Relaxed surfaces of Ti4CN3 (Pm-3m)

Miller indices refer to the conventional cell with roughly a = 4.3 Å. A slab's termination, or an adsorbate's site, needn't be the most stable one. Unless it was free, the lattice is the bulk crystal's, which may come from another functional.

A (100) slab with F added as an adsorbate (C4FN12Ti16), relaxed in r2SCAN with the first 16 atoms held:
33
Lattice="4.254 4.254 0 -4.254 4.254 0 0 0 21.081" pbc="T T F"
C -2.127 2.127 5.991
C 2.127 2.127 5.991
N 0 0 6.153
Ti 0 2.127 6.212
Ti -2.127 4.254 6.212
N 0 4.254 6.153
Ti 2.127 4.254 6.212
Ti 0 6.381 6.212
Ti 0 0 8.227
Ti -2.127 2.127 8.227
N 0 2.127 8.227
Ti 2.127 2.127 8.227
N -2.127 4.254 8.227
Ti 0 4.254 8.227
N 2.127 4.254 8.227
N 0 6.381 8.227
Ti 0 2.097 10.311
Ti -2.157 4.254 10.311
Ti 2.157 4.254 10.312
Ti 0 6.411 10.312
N 0 0 10.397
C -2.127 2.127 10.38
C 2.127 2.127 10.38
N 0 4.254 10.379
Ti 0 4.254 12.319
Ti -2.127 2.127 12.37
Ti 2.127 2.127 12.37
N 0 2.147 12.464
N -2.107 4.254 12.464
N 2.107 4.254 12.464
N 0 6.361 12.464
Ti 0 0 12.649
F 0.001 0.001 14.451

A (100) slab with F added as an adsorbate (C4FN12Ti16), relaxed in r2SCAN with the first 16 atoms held:
33
Lattice="4.254 4.254 0 -4.254 4.254 0 0 0 21.081" pbc="T T F"
N 0 2.127 6.065
N -2.127 4.254 6.065
N 2.127 4.254 6.065
N 0 6.381 6.065
Ti 0 0 6.24
Ti -2.127 2.127 6.21
Ti 2.127 2.127 6.21
Ti 0 4.254 6.24
N 0 0 8.227
C -2.127 2.127 8.227
Ti 0 2.127 8.227
C 2.127 2.127 8.227
Ti -2.127 4.254 8.227
N 0 4.254 8.227
Ti 2.127 4.254 8.227
Ti 0 6.381 8.227
Ti 0 0.041 10.296
Ti -2.08 2.127 10.324
Ti 2.08 2.127 10.324
Ti 0 4.213 10.296
N 0 2.127 10.387
N -2.127 4.254 10.387
N 2.127 4.254 10.387
N 0 6.381 10.385
Ti 0 6.381 12.349
Ti -2.127 4.254 12.366
N 0 4.257 12.421
Ti 2.127 4.254 12.366
N 0 8.505 12.421
C -2.104 6.381 12.512
C 2.104 6.381 12.512
Ti 0 2.127 12.728
F 0 2.127 14.519
